Relaxed structures: GaAs0.375Sb0.625/AlAs on In0.17Ga0.83As(110)

Each layer is strained to the substrate's lattice, and an alloy is one quasirandom cell.

Bulk GaAs0.375Sb0.625, strained in its (110) plane (GaAs0.375Sb0.625), relaxed in r2SCAN+rVV10:
{"group": "Pm", "cell": {"a": 8.601, "b": 8.096, "c": 11.45, "beta": 90.0}, "sites": [["As", "1a", 0.3769, 0, 0.6329], ["As", "1a", 0.3802, 0, 0.1212], ["As", "1a", 0.872, 0, 0.6331], ["As", "1b", 0.3792, 0.5, 0.6316], ["As", "2c", 0.6202, 0.2465, 0.8712], ["Ga", "1a", 0.1247, 0, 0.7362], ["Ga", "1a", 0.1401, 0, 0.2377], ["Ga", "1a", 0.6121, 0, 0.2422], ["Ga", "1a", 0.6237, 0, 0.7476], ["Ga", "1b", 0.125, 0.5, 0.2467], ["Ga", "1b", 0.1392, 0.5, 0.7435], ["Ga", "1b", 0.6135, 0.5, 0.7548], ["Ga", "1b", 0.6256, 0.5, 0.2529], ["Ga", "2c", 0.3763, 0.2489, 0.5137], ["Ga", "2c", 0.3869, 0.2378, 0.9947], ["Ga", "2c", 0.8608, 0.2491, 0.9858], ["Ga", "2c", 0.8741, 0.2357, 0.5047], ["Sb", "1a", 0.872, 0, 0.1237], ["Sb", "1b", 0.3797, 0.5, 0.1234], ["Sb", "1b", 0.8706, 0.5, 0.1225], ["Sb", "1b", 0.8736, 0.5, 0.6316], ["Sb", "2c", 0.1274, 0.2464, 0.8751], ["Sb", "2c", 0.1289, 0.2456, 0.3811], ["Sb", "2c", 0.6214, 0.2449, 0.3828]]}

Bulk AlAs, strained in its (110) plane (AlAs), relaxed in r2SCAN+rVV10:
{"group": "Imm2", "cell": {"a": 3.983, "b": 4.048, "c": 5.725}, "sites": [["Al", "2a", 0, 0, 0.2511], ["As", "2b", 0, 0.5, 0.4989]]}

A superlattice of the two layers (32 Al, 44 As, 32 Ga and 20 Sb atoms), relaxed in r2SCAN:
128
Lattice="8.0964 0 0 0 11.45 0 0 0 33.1319" pbc="T T T"
Ga 0.103 5.708 1.001
Ga 3.946 5.708 1.001
Ga 0.003 0.213 1.134
Ga 4.046 0.213 1.134
As 2.024 4.216 1.083
Sb 6.072 4.227 1.116
Sb 2.024 10.07 1.129
Sb 6.072 10.074 1.089
As 0.028 1.51 3.231
As 4.02 1.51 3.231
Ga 2.024 2.937 3.237
Sb 0.047 7.095 3.203
Sb 4.001 7.095 3.203
Ga 6.072 8.59 3.207
Ga 6.072 2.846 3.352
Ga 2.024 8.721 3.355
Ga 0.095 0.094 5.243
Ga 3.953 0.094 5.243
Ga 0.008 5.613 5.333
Ga 4.04 5.613 5.333
As 2.024 10.097 5.346
Sb 6.072 10.063 5.328
As 2.024 4.246 5.353
As 6.072 4.26 5.356
Ga 6.072 2.977 7.418
Ga 2.024 8.768 7.412
Sb 0.027 1.464 7.481
Sb 4.021 1.464 7.481
Ga 2.024 3.053 7.517
Sb 0.037 7.126 7.47
Sb 4.011 7.126 7.47
Ga 6.072 8.66 7.528
As 2.024 4.243 9.686
Sb 6.072 4.264 9.699
Ga 0.118 5.715 9.665
Ga 3.93 5.715 9.665
Sb 2.024 10.064 9.721
Sb 6.072 10.076 9.722
Ga 0.007 0.194 9.775
Ga 4.041 0.194 9.775
As 0.029 1.518 11.836
As 4.019 1.518 11.836
Ga 2.024 2.933 11.823
Ga 6.072 8.583 11.837
Ga 6.072 2.849 11.937
Sb 0.044 7.097 11.85
Sb 4.004 7.097 11.85
Ga 2.024 8.713 11.969
Ga 0.092 0.114 13.84
Ga 3.957 0.114 13.84
Sb 6.072 10.083 13.941
As 2.024 4.238 13.953
As 6.072 4.24 13.98
Ga 0.002 5.607 13.967
Ga 4.046 5.607 13.967
As 2.024 10.11 13.961
Ga 2.024 8.762 16.038
Sb 0.016 1.435 16.09
Sb 4.032 1.435 16.09
Ga 2.024 3.028 16.101
Ga 6.072 2.997 16.087
Sb 0.018 7.131 16.092
Sb 4.03 7.131 16.092
Ga 6.072 8.696 16.157
As 2.024 4.288 18.219
As 6.072 4.288 18.191
As 2.024 9.987 18.185
As 6.072 9.995 18.235
Al 0.005 5.67 18.285
Al 4.043 5.67 18.285
Al 0.004 11.376 18.259
Al 4.044 11.376 18.259
As 4.05 1.405 20.213
As 8.095 1.405 20.213
Al 2.024 2.806 20.182
Al 6.072 2.816 20.166
As 4.05 7.139 20.237
As 8.095 7.139 20.237
Al 2.024 8.536 20.177
Al 6.072 8.54 20.211
As 2.024 4.259 22.178
As 6.072 4.26 22.167
Al 0.001 5.677 22.205
Al 4.048 5.677 22.205
As 2.024 9.993 22.167
As 6.072 9.996 22.193
Al 0 11.41 22.2
Al 4.048 11.41 22.2
As 0.001 1.405 24.189
As 4.047 1.405 24.189
Al 2.024 2.823 24.179
Al 6.072 2.82 24.164
As 0.001 7.126 24.188
As 4.047 7.126 24.188
Al 2.024 8.547 24.164
Al 6.072 8.545 24.179
As 2.024 4.26 26.178
As 6.072 4.262 26.155
Al 0.001 5.68 26.173
Al 4.048 5.68 26.173
As 2.024 9.994 26.154
As 6.072 9.996 26.163
Al 0.001 11.411 26.18
Al 4.047 11.411 26.18
Al 6.072 2.817 28.147
Al 2.024 8.545 28.139
Al 6.072 8.552 28.147
As 4.05 1.396 28.181
As 8.095 1.396 28.181
Al 2.024 2.812 28.173
As 4.05 7.134 28.155
As 8.095 7.134 28.155
As 6.072 4.28 30.118
Al 0.004 5.68 30.135
Al 4.044 5.68 30.135
As 2.024 9.986 30.13
As 6.072 9.985 30.144
As 2.024 4.275 30.153
Al 0.006 11.396 30.178
Al 4.042 11.396 30.178
As 0.018 1.44 32.136
As 4.03 1.44 32.136
Al 6.072 2.781 32.058
As 0.016 7.115 32.123
As 4.033 7.115 32.123
Al 2.024 8.525 32.095
Al 6.072 8.5 32.099
Al 2.024 2.854 32.158
